Relaxed structures: Ti6C5O

In Ti6C5O, every O atom was replaced by N, S or Se. Each began in the structure of Ti6C5O, and the atoms and the lattice relaxed within its symmetry.

Ti6C5O (C2/m), relaxed in PBEsol (VASP):
{"group": "C2/m", "cell": {"a": 5.251, "b": 9.095, "c": 5.25, "beta": 109.55}, "sites": [["C", "2a", 0, 0, 0], ["C", "4g", 0, 0.3331, 0], ["C", "4h", 0, 0.1671, 0.5], ["O", "2d", 0, 0.5, 0.5], ["Ti", "4i", 0.2454, 0, 0.756], ["Ti", "8j", 0.2459, 0.17, 0.2477]]}

Ti6C5N (C2/m), relaxed in r2SCAN (VASP):
{"group": "C2/m", "cell": {"a": 5.287, "b": 9.155, "c": 5.286, "beta": 109.5}, "sites": [["C", "2a", 0, 0, 0], ["C", "4g", 0, 0.3331, 0], ["C", "4h", 0, 0.1669, 0.5], ["N", "2d", 0, 0.5, 0.5], ["Ti", "4i", 0.2496, 0.5, 0.2494], ["Ti", "8j", 0.2498, 0.3335, 0.7499]]}

Ti6C5N (C2/m), relaxed in PBEsol (VASP):
{"group": "C2/m", "cell": {"a": 5.243, "b": 9.077, "c": 5.241, "beta": 109.5}, "sites": [["C", "2a", 0, 0, 0], ["C", "4g", 0, 0.3331, 0], ["C", "4h", 0, 0.1669, 0.5], ["N", "2d", 0, 0.5, 0.5], ["Ti", "4i", 0.2491, 0.5, 0.2499], ["Ti", "8j", 0.2495, 0.3338, 0.7498]]}

Ti6C5S (C2/m), relaxed in PBEsol (VASP):
{"group": "C2/m", "cell": {"a": 5.405, "b": 9.344, "c": 5.386, "beta": 109.67}, "sites": [["C", "2a", 0, 0, 0], ["C", "4g", 0, 0.3364, 0], ["C", "4h", 0, 0.1674, 0.5], ["S", "2d", 0, 0.5, 0.5], ["Ti", "4i", 0.2328, 0, 0.7649], ["Ti", "8j", 0.2341, 0.1788, 0.2399]]}

Ti6C5Se (C2/m), relaxed in PBEsol (VASP):
{"group": "C2/m", "cell": {"a": 5.476, "b": 9.449, "c": 5.439, "beta": 109.83}, "sites": [["C", "2a", 0, 0, 0], ["C", "4g", 0, 0.3379, 0], ["C", "4h", 0, 0.1675, 0.5], ["Se", "2d", 0, 0.5, 0.5], ["Ti", "4i", 0.2271, 0, 0.7694], ["Ti", "8j", 0.2283, 0.1833, 0.2373]]}
